Relaxed structures: F-43m ZnS(110) on I4/mmm Ba2ZrS4(001)

6 cells of ZnS(110) on 5 of Ba2ZrS4(001), with [1-10] along [2-10]; the film is strained by +3.2% and −2.7% in the plane and −0.7% along its normal. The learned potential PET-MAD placed the film on the substrate, for up to three pairs of terminations. DFT then relaxed up to 6 Å on each side of the interface, with the rest of the substrate held and the rest of the film rigid, and the same atoms of each slab alone.

The interface (30 Ba, 120 S, 60 Zn and 15 Zr atoms), relaxed in r2SCAN+rVV10:
225
Lattice="4.9585 9.917 0 -9.917 4.9585 0 0 0 53.76" pbc="T T F"
S -4.964 4.953 6.685
S -0.006 4.953 6.685
S -4.964 9.911 6.685
S -0.006 9.911 6.685
S 4.952 9.911 6.685
Ba -2.472 2.478 7.119
Ba -7.431 7.436 7.119
Ba -2.472 7.436 7.119
Ba 2.486 7.436 7.119
Ba -2.472 12.395 7.119
Zr -9.914 4.956 9.223
Zr -4.955 4.956 9.223
Zr 0.003 4.956 9.223
Zr -4.955 9.915 9.223
Zr 0.003 9.915 9.223
S -4.952 2.477 9.259
S 0.006 2.477 9.259
S -7.437 4.956 9.258
S -2.478 4.956 9.258
S -4.952 7.435 9.259
S 0.006 7.435 9.259
S -7.437 9.915 9.258
S -2.478 9.915 9.258
S 2.48 9.915 9.258
S -4.952 12.393 9.259
Ba -2.479 2.479 11.494
Ba -7.438 7.438 11.494
Ba -2.479 7.438 11.494
Ba 2.479 7.438 11.494
Ba -2.479 12.396 11.494
S 0 0 11.837
S -4.958 4.958 11.837
S 0 4.958 11.837
S -4.958 9.917 11.837
S 0 9.917 11.837
S -2.479 2.479 14.561
S -7.438 7.438 14.561
S -2.479 7.438 14.561
S 2.479 7.438 14.561
S -2.479 12.396 14.561
Ba 0 0 14.904
Ba -4.958 4.958 14.904
Ba 0 4.958 14.904
Ba -4.958 9.917 14.904
Ba 0 9.917 14.904
S -4.958 2.479 17.14
Zr -2.479 2.479 17.14
S 0 2.479 17.14
S -7.438 4.958 17.14
S -2.479 4.958 17.14
S 2.479 4.958 17.14
Zr -7.438 7.438 17.14
S -4.959 7.438 17.14
Zr -2.479 7.438 17.14
S 0 7.438 17.14
Zr 2.479 7.438 17.14
S -2.479 9.917 17.14
S 2.479 9.917 17.14
S -4.958 12.396 17.14
Zr -2.479 12.396 17.14
Ba 0 0 19.376
Ba -4.958 4.958 19.376
Ba 0 4.958 19.376
Ba -4.958 9.917 19.376
Ba 0 9.917 19.376
S -2.479 2.479 19.719
S -7.438 7.438 19.719
S -2.479 7.438 19.719
S 2.479 7.438 19.719
S -2.479 12.396 19.719
S 0 0 22.442
S -4.958 4.958 22.442
S 0 4.958 22.442
S -4.958 9.917 22.442
S 0 9.917 22.442
Ba -2.479 2.479 22.785
Ba -7.438 7.438 22.785
Ba -2.479 7.438 22.785
Ba 2.479 7.438 22.785
Ba -2.479 12.396 22.785
S 0.063 2.526 24.876
S -0.031 7.405 24.919
S 2.462 9.9 24.883
S -2.463 9.966 24.871
Zr -0.065 0.058 25.009
S -4.972 2.49 25.043
S -7.494 4.922 25.015
Zr 0.017 4.949 25.01
Zr -5.008 4.958 24.98
S -4.947 7.4 24.996
Zr -0.012 9.922 24.991
S 2.504 5.009 25.051
Zr -4.922 9.921 25.111
S -2.504 4.903 25.261
S -4.976 12.437 25.252
Ba -7.42 7.441 27.125
Ba -2.299 7.476 27.186
Ba 2.361 7.48 27.225
Ba -2.516 12.287 27.299
S 0.079 9.736 27.438
S -0.436 0.578 27.542
Ba -2.833 2.525 27.464
S -4.566 9.655 27.524
S -5.519 4.846 27.714
S 0.205 5.03 27.73
Zn 0.103 1.001 29.814
Zn 1.211 4.688 29.84
Zn -5.097 4.183 29.926
S -2.913 4.948 29.926
S -6.615 10.713 29.943
S 0.178 11.767 30.025
S -4.507 13.622 30.023
S -8.074 7.402 30.06
S -1.389 8.199 30.091
Zn -1.496 10.383 30.544
Zn -3.223 7.035 30.67
Zn 3.443 7.847 30.697
S -1.353 1.928 31.674
Zn -5.29 10.094 31.749
Zn -1.831 4.212 31.826
Zn 1.448 11.075 31.848
S -6.359 4.556 31.869
S 0.21 5.288 31.88
Zn -6.931 6.786 31.924
Zn -0.163 7.533 31.944
S -4.837 7.827 31.976
S 1.821 8.738 31.959
S -3.132 11.041 31.961
Zn -3.407 13.35 31.988
Zn -0.27 1.422 33.703
S -3.064 4.876 33.742
Zn -5.171 3.903 33.764
Zn 1.438 4.721 33.764
Zn -3.526 7.16 33.824
S -8.095 7.397 33.823
Zn 3.098 8.029 33.821
S -1.44 8.185 33.797
Zn -1.863 10.459 33.827
S -6.394 10.706 33.758
S 0.206 11.53 33.782
S -4.735 14.013 33.789
S -1.446 2.016 35.664
Zn -1.876 4.296 35.665
S -6.405 4.495 35.664
S 0.207 5.321 35.664
Zn -6.834 6.776 35.665
Zn -0.223 7.602 35.665
S -4.752 7.801 35.664
S 1.859 8.627 35.664
Zn -5.182 10.081 35.665
Zn 1.43 10.908 35.665
S -3.099 11.106 35.664
Zn -3.529 13.387 35.665
Zn -0.223 1.404 37.551
Zn -5.182 3.883 37.551
Zn 1.43 4.71 37.551
S -3.099 4.908 37.55
Zn -3.529 7.189 37.551
S -8.057 7.387 37.55
Zn 3.082 8.015 37.551
S -1.446 8.214 37.55
Zn -1.876 10.495 37.551
S -6.405 10.693 37.55
S 0.207 11.519 37.55
S -4.752 13.999 37.55
S -1.446 2.016 39.436
Zn -1.876 4.296 39.437
S -6.405 4.495 39.436
S 0.207 5.321 39.436
Zn -6.834 6.776 39.437
Zn -0.223 7.602 39.437
S -4.752 7.801 39.436
S 1.859 8.627 39.436
Zn -5.182 10.081 39.437
Zn 1.43 10.908 39.437
S -3.099 11.106 39.436
Zn -3.529 13.387 39.437
Zn -0.223 1.404 41.322
Zn -5.182 3.883 41.322
Zn 1.43 4.71 41.322
S -3.099 4.908 41.322
Zn -3.529 7.189 41.322
S -8.057 7.387 41.322
Zn 3.082 8.015 41.322
S -1.446 8.214 41.322
Zn -1.876 10.495 41.322
S -6.405 10.693 41.322
S 0.207 11.519 41.322
S -4.752 13.999 41.322
S -1.422 2.007 43.227
Zn -1.861 4.292 43.176
S -6.381 4.486 43.227
S 0.23 5.312 43.227
Zn -6.819 6.771 43.176
Zn -0.208 7.598 43.176
S -4.728 7.792 43.227
S 1.883 8.618 43.227
Zn -5.166 10.077 43.176
Zn 1.445 10.903 43.176
S -3.075 11.097 43.227
Zn -3.513 13.383 43.176
S -3.096 4.911 45.07
S -8.054 7.39 45.07
S -1.443 8.216 45.07
S -6.402 10.696 45.07
S 0.21 11.522 45.07
S -4.749 14.001 45.07
Zn -0.224 1.409 45.18
Zn -5.183 3.888 45.18
Zn 1.429 4.715 45.18
Zn -3.53 7.194 45.18
Zn 3.082 8.02 45.18
Zn -1.877 10.5 45.18
Zn -1.527 4.127 46.512
Zn -6.486 6.606 46.512
Zn 0.125 7.432 46.512
Zn -4.833 9.911 46.512
Zn 1.778 10.738 46.512
Zn -3.18 13.217 46.512
S -1.365 1.98 47.098
S -6.324 4.459 47.098
S 0.288 5.286 47.098
S -4.671 7.765 47.098
S 1.941 8.591 47.098
S -3.018 11.071 47.098

The strained slab of F-43m ZnS(110) alone (60 S and 60 Zn atoms), relaxed in r2SCAN+rVV10:
120
Lattice="4.9585 9.917 0 -9.917 4.9585 0 0 0 30.24" pbc="T T F"
S -3.024 4.866 6.518
S -7.983 7.346 6.518
S -1.372 8.172 6.518
S -6.33 10.652 6.518
S 0.281 11.478 6.519
S -4.677 13.957 6.518
Zn 0.119 1.229 7.103
Zn -4.84 3.708 7.103
Zn 1.771 4.535 7.102
Zn -3.188 7.013 7.102
Zn 3.424 7.84 7.102
Zn -1.535 10.32 7.102
Zn -1.882 4.296 8.434
Zn -6.84 6.777 8.434
Zn -0.229 7.602 8.434
Zn -5.188 10.082 8.434
Zn 1.424 10.908 8.434
Zn -3.535 13.387 8.434
S -1.448 2.013 8.543
S -6.407 4.493 8.544
S 0.204 5.319 8.544
S -4.753 7.799 8.543
S 1.858 8.624 8.543
S -3.1 11.104 8.544
Zn -0.213 1.395 10.432
Zn -5.171 3.874 10.432
Zn 1.439 4.7 10.432
S -3.083 4.895 10.388
Zn -3.519 7.179 10.433
S -8.041 7.375 10.388
Zn 3.093 8.006 10.433
S -1.431 8.201 10.388
Zn -1.866 10.485 10.433
S -6.389 10.68 10.388
S 0.223 11.507 10.388
S -4.735 13.986 10.388
S -1.45 2.01 12.289
Zn -1.88 4.29 12.29
S -6.408 4.489 12.289
S 0.203 5.315 12.289
Zn -6.838 6.769 12.29
Zn -0.227 7.596 12.29
S -4.756 7.794 12.289
S 1.856 8.621 12.289
Zn -5.186 10.075 12.29
Zn 1.426 10.902 12.29
S -3.103 11.1 12.289
Zn -3.533 13.381 12.29
Zn -0.227 1.398 14.176
Zn -5.186 3.877 14.176
Zn 1.426 4.703 14.176
S -3.103 4.902 14.175
Zn -3.533 7.183 14.176
S -8.061 7.381 14.175
Zn 3.079 8.009 14.176
S -1.45 8.208 14.175
Zn -1.88 10.488 14.176
S -6.408 10.687 14.175
S 0.203 11.513 14.175
S -4.756 13.992 14.175
S -1.45 2.01 16.061
Zn -1.88 4.29 16.061
S -6.408 4.489 16.061
S 0.203 5.315 16.061
Zn -6.838 6.769 16.061
Zn -0.227 7.596 16.061
S -4.756 7.794 16.061
S 1.856 8.621 16.061
Zn -5.186 10.075 16.061
Zn 1.426 10.902 16.061
S -3.103 11.1 16.061
Zn -3.533 13.381 16.061
Zn -0.227 1.398 17.947
Zn -5.186 3.877 17.947
Zn 1.426 4.703 17.947
S -3.103 4.902 17.946
Zn -3.533 7.183 17.947
S -8.061 7.381 17.946
Zn 3.079 8.009 17.947
S -1.45 8.208 17.946
Zn -1.88 10.488 17.947
S -6.408 10.687 17.946
S 0.203 11.513 17.946
S -4.756 13.992 17.946
Zn -1.864 4.286 19.801
Zn -6.823 6.765 19.801
Zn -0.212 7.592 19.801
Zn -5.17 10.071 19.801
Zn 1.441 10.897 19.801
Zn -3.517 13.376 19.801
S -1.426 2.001 19.852
S -6.385 4.48 19.852
S 0.227 5.306 19.852
S -4.732 7.786 19.852
S 1.879 8.612 19.852
S -3.079 11.091 19.852
S -3.1 4.905 21.695
S -8.058 7.384 21.695
S -1.447 8.21 21.695
S -6.405 10.69 21.695
S 0.206 11.516 21.695
S -4.752 13.995 21.695
Zn -0.228 1.403 21.805
Zn -5.186 3.882 21.805
Zn 1.425 4.709 21.805
Zn -3.534 7.188 21.805
Zn 3.078 8.014 21.805
Zn -1.881 10.493 21.805
Zn -1.531 4.12 23.137
Zn -6.49 6.6 23.137
Zn 0.122 7.426 23.137
Zn -4.837 9.905 23.137
Zn 1.775 10.732 23.137
Zn -3.184 13.211 23.137
S -1.369 1.974 23.722
S -6.327 4.453 23.722
S 0.284 5.279 23.722
S -4.675 7.759 23.722
S 1.937 8.585 23.722
S -3.022 11.064 23.722
